Relaxed surfaces of NaMoO2 (P-1)

Miller indices refer to the conventional cell with roughly a = 5.8 Å, b = 6.0 Å, c = 5.8 Å, alpha = 75.0°, beta = 75.2°, gamma = 60.0°. A slab's termination, or an adsorbate's site, needn't be the most stable one. Unless it was free, the lattice is the bulk crystal's, which may come from another functional.

A (01-1) slab (32 Mo, 32 Na and 64 O atoms), relaxed in r2SCAN:
128
Lattice="5.7693 0 0 -2.7659 16.612 0 0 0 28.922" pbc="T T F"
Na -0.7 5.049 6.306
Na 2.276 4.441 7.359
O 0.722 5.927 7.794
O 3.696 6.127 7.787
O 2.312 14.296 7.913
O -0.619 14.072 7.95
Mo 2.108 7.335 8.542
Mo -0.537 7.397 8.529
O 5.041 0.276 8.643
O 3.656 8.742 8.62
Mo 0.767 15.449 8.59
Mo -1.935 15.506 8.558
O 2.172 0.435 8.676
O 0.783 8.945 8.68
Na 2.24 10.757 8.947
Na 0.689 2.249 9.006
Na 3.661 2.191 8.992
Na -0.633 10.818 8.972
O 5.031 4.067 9.742
O 2.212 4.221 9.753
Mo 0.627 5.653 9.921
Mo 3.747 5.737 9.894
O 3.654 12.38 9.855
O 0.839 12.524 9.914
Mo -0.734 13.936 10.019
Mo 2.346 14.013 9.991
O 2.17 7.055 10.512
O -0.66 7.207 10.522
O 0.789 15.33 10.593
O -2.046 15.474 10.581
Na 3.671 8.861 10.92
Na 2.14 0.476 10.969
Na 5.047 0.475 10.974
Na 0.758 8.848 10.955
O 3.577 2.04 11.344
O 0.749 2.206 11.328
O 2.197 10.385 11.398
O -0.63 10.554 11.383
Mo 4.94 3.52 11.886
Mo 2.29 3.59 11.852
Mo 0.907 11.911 11.946
O 0.703 5.029 11.966
O 3.649 5.189 12.017
Mo 3.563 11.84 11.974
O -0.676 13.351 12.084
O 2.267 13.507 12.124
Na -0.7 6.955 12.694
Na 2.199 6.97 12.687
Na -2.077 15.241 12.771
Na 0.81 15.255 12.774
O 2.109 0.378 13.343
O 0.728 8.696 13.319
O 5.056 0.533 13.383
Mo 3.472 1.981 13.448
Mo 0.817 2.053 13.414
O 3.674 8.852 13.362
Mo 2.091 10.291 13.494
Mo -0.567 10.366 13.463
O 2.184 3.55 13.934
O 5.009 3.39 13.952
O 3.626 11.687 14.038
O 0.803 11.846 14.028
Na 0.725 5.119 14.408
Na 3.609 5.117 14.411
Na -0.657 13.41 14.514
Na 2.228 13.412 14.511
O -0.735 6.683 14.894
O 2.211 6.842 14.884
O -2.116 14.979 14.988
O 0.828 15.139 14.97
Mo 3.746 8.238 15.428
O 3.547 1.384 15.539
Mo 0.635 8.163 15.459
Mo -0.749 16.476 15.508
Mo 2.365 16.548 15.474
O 0.725 1.539 15.579
O 2.164 9.677 15.56
O -0.66 9.833 15.603
Na 5.027 3.274 16.148
Na 2.145 3.288 16.151
Na 0.768 11.574 16.228
Na 3.638 11.559 16.235
O 3.57 5.022 16.798
O 0.744 5.178 16.838
Mo 2.274 6.689 16.948
O 2.188 13.34 16.905
Mo -0.84 6.618 16.976
O -0.636 13.5 16.956
Mo 0.897 15.009 17.036
Mo -2.223 14.939 17.07
O 0.698 7.975 17.539
O 3.64 8.144 17.524
O -0.681 16.323 17.594
O 2.26 16.489 17.578
Na 3.556 1.442 17.948
Na 0.694 1.441 17.953
Na -0.69 9.681 17.967
Na 2.167 9.668 18.002
O 2.114 3.055 18.341
O 5.048 3.199 18.329
O 0.728 11.322 18.4
O 3.667 11.474 18.41
Mo 3.492 4.516 18.931
Mo 0.801 4.593 18.903
O -0.772 6.005 19.008
Mo 2.09 12.792 19.028
Mo -0.559 12.876 19.001
O 2.183 6.149 19.067
O -2.144 14.308 19.169
O 0.806 14.462 19.18
Na -0.621 16.28 19.916
Na 2.176 16.338 19.93
Na 0.701 7.711 19.95
Na 3.597 7.772 19.974
O 0.661 1.482 20.246
O -0.715 9.584 20.242
O 3.562 1.641 20.279
Mo 5.07 3.08 20.332
O 2.181 9.787 20.302
Mo 2.003 3.023 20.364
Mo 0.605 11.132 20.393
Mo 3.73 11.194 20.38
O 3.525 4.233 21.009
O 0.687 4.457 20.972
O 2.141 12.402 21.135
O -0.654 12.602 21.128
Na -2.208 14.088 21.563
Na 0.768 13.48 22.616
